Relaxed surfaces of ThSnAu2 (P63/mmc)

Miller indices refer to the conventional cell with roughly a = 4.8 Å, c = 9.5 Å. A slab's termination, or an adsorbate's site, needn't be the most stable one. Unless it was free, the lattice is the bulk crystal's, which may come from another functional.

A (10-12) slab (16 Au, 8 Sn and 8 Th atoms), relaxed in r2SCAN:
32
Lattice="4.7598 0 0 0 12.6051 0 0 0 27.8844" pbc="T T F"
Au 2.38 3.171 8.323
Au 2.38 5.839 8.838
Au 2.38 8.794 8.938
Sn 2.38 0.594 9.056
Th 0 10.809 9.089
Sn 0 7.261 9.277
Th 0 3.949 9.971
Au 0 0.965 10.665
Au 2.38 10.9 10.922
Th 2.38 8.018 11.897
Au 0 6.16 12.042
Sn 2.38 4.518 12.312
Sn 0 10.969 12.476
Th 2.38 0.912 12.809
Au 0 2.773 12.911
Au 0 8.416 13.784
Au 2.38 10.527 14.101
Au 2.38 3.565 14.973
Th 0 5.426 15.075
Sn 2.38 7.974 15.409
Sn 0 1.82 15.572
Au 2.38 0.178 15.842
Th 0 10.925 15.988
Au 0 8.043 16.962
Au 2.38 5.373 17.219
Th 2.38 2.389 17.914
Sn 2.38 11.682 18.608
Sn 0 5.744 18.829
Th 2.38 8.134 18.796
Au 0 10.149 18.946
Au 0 0.499 19.047
Au 0 3.167 19.562

A (10-10) slab (24 Au, 12 Sn and 12 Th atoms), relaxed in r2SCAN:
48
Lattice="9.5353 0 0 0 9.5196 0 0 0 27.9864" pbc="T T F"
Sn 0.298 0.004 8.059
Sn 4.47 0.004 8.059
Au 5.682 7.13 9.044
Au 8.621 7.13 9.044
Au 5.712 2.307 9.213
Au 8.591 2.307 9.213
Th 2.384 2.285 9.443
Th 2.384 7.273 9.437
Au 0.8 4.798 10.087
Au 3.967 4.798 10.087
Th 7.151 4.797 10.517
Th 7.151 9.4 10.483
Au 0.919 9.517 10.859
Au 3.849 9.517 10.859
Sn 0.066 2.485 11.913
Sn 4.701 2.485 11.913
Sn 4.77 7.084 11.983
Sn 9.533 7.084 11.983
Th 2.384 4.776 13.036
Au 5.716 0.199 13.245
Au 8.586 0.199 13.245
Au 5.743 4.663 13.303
Au 8.56 4.663 13.303
Th 2.384 9.425 13.571
Th 7.151 7.234 14.415
Au 0.976 2.477 14.684
Au 3.792 2.477 14.684
Au 0.949 6.941 14.741
Au 3.819 6.941 14.741
Th 7.151 2.364 14.95
Sn 0.002 0.055 16.004
Sn 4.765 0.055 16.004
Sn 4.834 4.655 16.074
Sn 9.469 4.655 16.074
Au 5.687 7.143 17.127
Au 8.616 7.143 17.127
Th 2.384 2.343 17.469
Th 2.384 7.259 17.503
Au 5.568 2.341 17.899
Au 8.735 2.341 17.899
Th 7.151 4.854 18.543
Th 7.151 9.386 18.55
Au 0.944 4.833 18.774
Au 3.823 4.833 18.774
Au 0.914 0.01 18.942
Au 3.853 0.01 18.942
Sn 5.066 7.135 19.927
Sn 9.237 7.135 19.927

A (11-20) slab (20 Au, 10 Sn and 10 Th atoms), relaxed in r2SCAN:
40
Lattice="8.2442 0 0 0 9.5353 0 0 0 25.1396" pbc="T T F"
Sn 0 0 7.731
Au 5.439 0.878 7.673
Au 5.439 3.89 7.673
Sn 0 4.768 7.731
Au 2.805 5.646 7.673
Au 2.805 8.657 7.673
Th 2.744 2.384 8.065
Th 5.5 7.151 8.065
Th 6.736 2.384 10.021
Th 1.508 7.151 10.021
Sn 4.122 0 10.246
Au 1.255 0.945 10.231
Au 1.255 3.822 10.231
Sn 4.122 4.768 10.246
Au 6.989 5.713 10.231
Au 6.989 8.59 10.231
Sn 0 0 12.57
Au 5.605 0.954 12.57
Th 2.838 2.384 12.57
Au 5.605 3.814 12.57
Sn 0 4.768 12.57
Au 2.639 5.722 12.57
Th 5.406 7.151 12.57
Au 2.639 8.581 12.57
Sn 4.122 0 14.894
Au 1.255 0.945 14.909
Au 1.255 3.822 14.909
Sn 4.122 4.768 14.894
Au 6.989 5.713 14.909
Au 6.989 8.59 14.909
Th 6.736 2.384 15.119
Th 1.508 7.151 15.119
Th 2.744 2.384 17.075
Th 5.5 7.151 17.075
Sn 0 0 17.409
Sn 0 4.768 17.409
Au 5.439 0.878 17.467
Au 5.439 3.89 17.467
Au 2.805 5.646 17.467
Au 2.805 8.657 17.467

A (10-11) slab (24 Au, 12 Sn and 12 Th atoms), relaxed in r2SCAN:
48
Lattice="9.5196 0 0 2.3799 10.3881 0 0 0 26.9711" pbc="T T F"
Sn 9.581 3.926 7.911
Th 2.247 1.581 8.566
Th 7.329 1.56 8.562
Au 7.153 10.3 8.944
Au 2.406 9.882 9.024
Au 7.156 4.564 9.194
Au 2.359 4.619 9.472
Au 4.791 2.856 9.582
Sn 4.817 8.707 9.706
Au 7.158 7.26 9.791
Sn 9.497 8.737 9.797
Au 9.536 2.377 10.325
Au 2.402 7.215 10.611
Th 9.406 5.564 11.116
Th 4.896 5.578 11.189
Sn 2.499 2.637 11.654
Sn 7.054 2.656 11.674
Th 4.782 0.059 11.908
Th 11.849 10.276 12.091
Au 4.871 8.498 12.565
Au 9.387 8.484 12.676
Au 9.584 3.147 13.126
Au 4.736 3.202 13.174
Sn 7.121 7.058 13.453
Sn 2.399 7.176 13.518
Au 2.404 0.644 13.797
Au 7.075 0.698 13.845
Au 9.652 5.749 14.295
Au 4.648 5.736 14.406
Th 7.191 3.957 14.88
Th 2.358 3.787 15.063
Sn 4.64 1.208 15.317
Sn 9.605 1.189 15.297
Th 4.624 8.656 15.782
Th 9.633 8.67 15.855
Au 7.117 7.019 16.36
Au 7.124 1.468 16.646
Sn 9.542 5.496 17.174
Au 2.361 6.974 17.18
Sn 4.703 5.526 17.265
Au 2.348 0.989 17.389
Au 7.161 9.614 17.499
Au 2.364 9.67 17.777
Au 7.114 4.351 17.947
Au 2.367 3.934 18.027
Th 4.893 2.265 18.406
Th 9.33 2.285 18.409
Sn 9.458 10.307 19.06
